Relaxed surfaces of BaCaH4 (P4/nmm)

Miller indices refer to the conventional cell with roughly a = 3.9 Å, c = 12.3 Å. A slab's termination, or an adsorbate's site, needn't be the most stable one. Unless it was free, the lattice is the bulk crystal's, which may come from another functional.

A (001) slab (2 Ba, 2 Ca and 8 H atoms), relaxed in r2SCAN:
12
Lattice="3.9293 0 0 0 3.9293 0 0 0 26.0636" pbc="T T F"
H 1.965 0 8.016
Ba 0 1.965 8.72
H 0 0 10.364
H 1.965 1.965 10.364
Ca 1.965 0 11.693
H 0 0 13.032
H 1.965 1.965 13.032
Ca 0 1.965 14.371
H 0 0 15.699
H 1.965 1.965 15.699
Ba 1.965 0 17.343
H 0 1.965 18.048

A (102) slab (8 Ba, 8 Ca and 32 H atoms), relaxed in r2SCAN:
48
Lattice="3.9293 0 0 0 14.5748 0 0 0 28.4665" pbc="T T F"
H 1.965 1.05 8.16
H 1.965 4.307 8.324
H 1.965 9.204 8.544
H 0 12.413 8.544
Ba 0 2.583 8.979
Ca 1.965 13.577 9.253
Ba 1.965 6.702 9.407
Ca 0 10.301 9.452
H 0 0.149 9.937
H 0 8.064 10.25
H 1.965 11.372 10.196
H 0 5.087 10.654
H 1.965 2.22 11.181
H 1.965 13.649 11.576
H 0 10.312 11.774
H 1.965 7.052 11.915
Ba 0 0.483 12.447
Ca 1.965 11.471 12.526
Ba 1.965 4.575 12.673
Ca 0 8.14 12.68
H 0 12.584 13.23
H 1.965 9.268 13.418
H 0 5.975 13.582
H 0 2.85 13.934
H 1.965 0.072 14.532
H 1.965 11.523 14.885
H 0 8.229 15.049
H 1.965 4.913 15.236
Ca 1.965 9.357 15.787
Ba 0 12.923 15.794
Ca 0 6.026 15.94
Ba 1.965 2.439 16.019
H 0 10.445 16.552
H 1.965 7.185 16.693
H 0 3.848 16.89
H 0 0.703 17.286
H 1.965 12.411 17.813
H 1.965 9.434 18.217
H 0 6.125 18.27
H 1.965 2.774 18.53
Ca 1.965 7.196 19.014
Ba 0 10.795 19.06
Ca 0 3.92 19.214
Ba 1.965 0.34 19.488
H 1.965 5.084 19.923
H 0 8.293 19.922
H 0 13.19 20.143
H 0 1.872 20.307
